Relaxed structures from a DFT study of Ga on Ir's site at the 1/2⟨110⟩ edge dislocation in Ir (Fm-3m)

They can include metastable forms and reference structures, such as a clean host or a free molecule. Learned potentials proposed many of the starting structures, and made any amorphous part.

The defect in the perfect supercell (GaIr287), relaxed in PBEsol with the first 48 atoms held:
288
Lattice="21.6691 0 0 10.8345 19.9043 0 0 0 9.383" pbc="T T T"
Ir 5.417 6.635 0
Ir 8.126 6.635 0
Ir 10.835 6.635 0
Ir 13.543 6.635 0
Ir 9.48 2.212 0.782
Ir 17.606 8.846 0.782
Ir 20.315 8.846 0.782
Ir 23.023 8.846 0.782
Ir 20.315 15.481 0.782
Ir 8.126 4.423 1.564
Ir 10.835 4.423 1.564
Ir 18.96 11.058 1.564
Ir 21.669 11.058 1.564
Ir 9.48 0 2.346
Ir 6.772 6.635 2.346
Ir 9.48 6.635 2.346
Ir 12.189 6.635 2.346
Ir 20.315 13.27 2.346
Ir 16.252 8.846 3.128
Ir 18.96 8.846 3.128
Ir 21.669 8.846 3.128
Ir 24.378 8.846 3.128
Ir 9.48 4.423 3.91
Ir 20.315 11.058 3.91
Ir 5.417 6.635 4.692
Ir 8.126 6.635 4.692
Ir 10.835 6.635 4.692
Ir 13.543 6.635 4.692
Ir 9.48 2.212 5.473
Ir 17.606 8.846 5.473
Ir 20.315 8.846 5.473
Ir 23.023 8.846 5.473
Ir 20.315 15.481 5.473
Ir 8.126 4.423 6.255
Ir 10.835 4.423 6.255
Ir 18.96 11.058 6.255
Ir 21.669 11.058 6.255
Ir 9.48 0 7.037
Ir 6.772 6.635 7.037
Ir 9.48 6.635 7.037
Ir 12.189 6.635 7.037
Ir 20.315 13.27 7.037
Ir 16.252 8.846 7.819
Ir 18.96 8.846 7.819
Ir 21.669 8.846 7.819
Ir 24.378 8.846 7.819
Ir 9.48 4.423 8.601
Ir 20.315 11.058 8.601
Ir 0.004 0.007 0.002
Ir 2.708 -0.001 0.001
Ir 5.419 0.002 0.001
Ir 8.127 -0.001 -0.001
Ir 10.834 -0.001 -0.001
Ir 13.542 0.003 0.001
Ir 16.251 -0.001 0.001
Ir 18.958 0.004 0.001
Ir 16.252 6.635 0.001
Ir 18.961 6.635 0
Ir 21.669 6.635 0.001
Ir 24.378 6.635 0.001
Ir 8.127 13.269 0
Ir 10.833 13.27 0
Ir 16.252 13.27 0
Ir 18.961 13.27 -0.001
Ir 21.669 13.27 0
Ir 24.378 13.269 0
Ir 27.088 13.271 -0.001
Ir 1.358 2.219 0.784
Ir 4.066 2.212 0.782
Ir 6.771 2.212 0.783
Ir 12.188 2.212 0.783
Ir 14.895 2.212 0.783
Ir 17.602 2.218 0.783
Ir 20.315 2.212 0.78
Ir 6.772 8.846 0.782
Ir 9.48 8.846 0.781
Ir 12.189 8.846 0.783
Ir 14.898 8.845 0.782
Ir 25.732 8.846 0.782
Ir 9.48 15.476 0.787
Ir 12.183 15.485 0.777
Ir 14.896 15.483 0.78
Ir 17.607 15.481 0.781
Ir 23.023 15.48 0.782
Ir 25.734 15.482 0.78
Ir 28.448 15.485 0.778
Ir 2.705 4.418 1.562
Ir 5.418 4.424 1.564
Ir 13.543 4.424 1.564
Ir 16.255 4.417 1.562
Ir 18.962 4.426 1.564
Ir 21.668 4.426 1.564
Ir 8.125 11.056 1.564
Ir 10.836 11.056 1.564
Ir 13.543 11.058 1.563
Ir 16.252 11.057 1.564
Ir 24.378 11.057 1.564
Ir 27.087 11.059 1.563
Ir 10.836 17.693 1.564
Ir 13.538 17.694 1.569
Ir 16.254 17.692 1.566
Ir 18.961 17.692 1.564
Ir 21.668 17.693 1.564
Ir 24.375 17.692 1.567
Ir 27.09 17.694 1.571
Ir 29.792 17.693 1.568
Ir 1.356 0.001 2.342
Ir 4.063 0 2.345
Ir 6.772 0 2.346
Ir 12.188 0 2.346
Ir 14.898 0.001 2.345
Ir 17.604 0.002 2.343
Ir 4.062 6.633 2.346
Ir 14.898 6.633 2.346
Ir 17.606 6.635 2.346
Ir 20.315 6.633 2.348
Ir 23.024 6.635 2.346
Ir 12.187 13.272 2.346
Ir 14.898 13.27 2.345
Ir 17.606 13.27 2.345
Ir 23.024 13.269 2.345
Ir 25.733 13.27 2.345
Ir 28.442 13.271 2.346
Ir 31.149 19.899 2.339
Ir 9.48 13.264 2.351
Ir 2.711 2.212 3.131
Ir 5.418 2.212 3.128
Ir 8.126 2.212 3.128
Ir 10.834 2.212 3.128
Ir 13.542 2.211 3.128
Ir 16.25 2.211 3.131
Ir 18.96 2.211 3.123
Ir 21.67 2.212 3.123
Ir 5.418 8.848 3.128
Ir 8.126 8.846 3.128
Ir 10.834 8.846 3.128
Ir 13.542 8.848 3.128
Ir 10.833 15.484 3.131
Ir 13.543 15.481 3.125
Ir 16.252 15.481 3.127
Ir 18.96 15.481 3.127
Ir 21.669 15.481 3.128
Ir 24.377 15.481 3.127
Ir 27.086 15.481 3.126
Ir 29.796 15.483 3.131
Ir 4.064 4.423 3.91
Ir 6.771 4.423 3.91
Ir 12.189 4.423 3.91
Ir 14.897 4.423 3.91
Ir 17.606 4.424 3.91
Ir 20.315 4.417 3.913
Ir 23.024 4.423 3.91
Ir 6.771 11.057 3.909
Ir 9.48 11.064 3.906
Ir 12.189 11.057 3.909
Ir 14.898 11.058 3.909
Ir 17.606 11.059 3.909
Ir 23.024 11.058 3.909
Ir 25.731 11.058 3.91
Ir 12.198 17.692 3.91
Ir 14.903 17.693 3.91
Ir 17.607 17.693 3.909
Ir 20.315 17.693 3.91
Ir 23.023 17.692 3.91
Ir 25.727 17.692 3.91
Ir 28.432 17.693 3.909
Ir 31.149 17.693 3.91
Ir -0.001 -0.002 4.688
Ir 2.709 0 4.693
Ir 5.418 0 4.692
Ir 8.126 0.001 4.692
Ir 10.835 0 4.692
Ir 13.543 0 4.692
Ir 16.252 0 4.695
Ir 16.253 6.633 4.691
Ir 18.961 6.635 4.691
Ir 21.669 6.635 4.692
Ir 24.377 6.633 4.691
Ir 8.125 13.269 4.696
Ir 10.836 13.27 4.697
Ir 13.545 13.27 4.689
Ir 16.253 13.27 4.691
Ir 18.961 13.27 4.691
Ir 21.669 13.269 4.691
Ir 24.377 13.27 4.691
Ir 27.084 13.27 4.689
Ir 29.796 19.901 4.689
Ir 1.353 2.21 5.473
Ir 4.062 2.212 5.474
Ir 6.771 2.212 5.474
Ir 12.189 2.212 5.474
Ir 14.897 2.211 5.474
Ir 17.608 2.209 5.474
Ir 20.315 2.217 5.468
Ir 6.771 8.846 5.473
Ir 9.48 8.848 5.471
Ir 12.189 8.846 5.474
Ir 14.897 8.848 5.473
Ir 25.733 8.848 5.473
Ir 9.481 15.486 5.48
Ir 12.191 15.479 5.476
Ir 14.898 15.48 5.475
Ir 17.607 15.481 5.474
Ir 23.023 15.481 5.474
Ir 25.733 15.481 5.475
Ir 28.439 15.48 5.477
Ir 13.54 17.691 6.248
Ir 2.709 4.423 6.256
Ir 5.417 4.424 6.255
Ir 13.543 4.423 6.256
Ir 16.252 4.423 6.256
Ir 18.96 4.425 6.255
Ir 21.67 4.426 6.256
Ir 8.127 11.055 6.255
Ir 10.833 11.055 6.255
Ir 13.54 11.065 6.257
Ir 16.252 11.057 6.255
Ir 24.377 11.057 6.255
Ir 27.09 11.063 6.257
Ir 10.838 17.693 6.251
Ir 16.254 17.693 6.252
Ir 18.962 17.692 6.255
Ir 21.669 17.693 6.256
Ir 24.375 17.693 6.253
Ir 27.092 17.691 6.25
Ir 29.794 17.692 6.256
Ir 4.061 -0.002 7.04
Ir 6.772 0.001 7.037
Ir 12.188 0 7.038
Ir 20.316 0.004 7.032
Ir 4.063 6.636 7.037
Ir 14.897 6.636 7.037
Ir 17.606 6.635 7.037
Ir 20.315 6.635 7.038
Ir 23.023 6.635 7.037
Ir 9.48 13.269 7.04
Ir 12.193 13.263 7.036
Ir 14.9 13.269 7.037
Ir 17.607 13.269 7.037
Ir 23.023 13.27 7.037
Ir 25.73 13.269 7.037
Ir 28.437 13.262 7.036
Ir 12.182 19.901 7.041
Ir 25.734 19.902 7.04
Ir 28.447 19.9 7.042
Ir 2.707 2.21 7.82
Ir 5.418 2.212 7.819
Ir 8.126 2.212 7.819
Ir 10.834 2.211 7.82
Ir 13.543 2.211 7.819
Ir 16.254 2.21 7.821
Ir 18.962 2.212 7.819
Ir 21.668 2.212 7.819
Ir 5.417 8.846 7.819
Ir 8.126 8.846 7.819
Ir 10.834 8.846 7.819
Ir 13.543 8.846 7.819
Ir 10.837 15.477 7.819
Ir 13.544 15.482 7.818
Ir 16.253 15.478 7.818
Ir 18.961 15.482 7.82
Ir 21.668 15.482 7.82
Ir 24.376 15.479 7.819
Ir 27.087 15.482 7.818
Ir 29.791 15.474 7.818
Ir 4.064 4.423 8.601
Ir 6.772 4.423 8.601
Ir 12.189 4.423 8.601
Ir 14.898 4.423 8.601
Ir 17.606 4.426 8.6
Ir 20.315 4.421 8.601
Ir 23.024 4.426 8.6
Ir 6.771 11.055 8.602
Ir 9.48 11.06 8.601
Ir 12.189 11.055 8.602
Ir 14.897 11.058 8.602
Ir 17.606 11.058 8.601
Ir 23.023 11.058 8.601
Ir 25.731 11.058 8.602
Ir 12.197 17.693 8.6
Ir 14.904 17.693 8.599
Ir 17.596 17.693 8.601
Ir 20.315 17.693 8.601
Ir 23.034 17.693 8.601
Ir 25.726 17.692 8.603
Ir 28.432 17.693 8.602
Ga 31.149 17.692 8.601
Ir 13.541 13.271 9.382
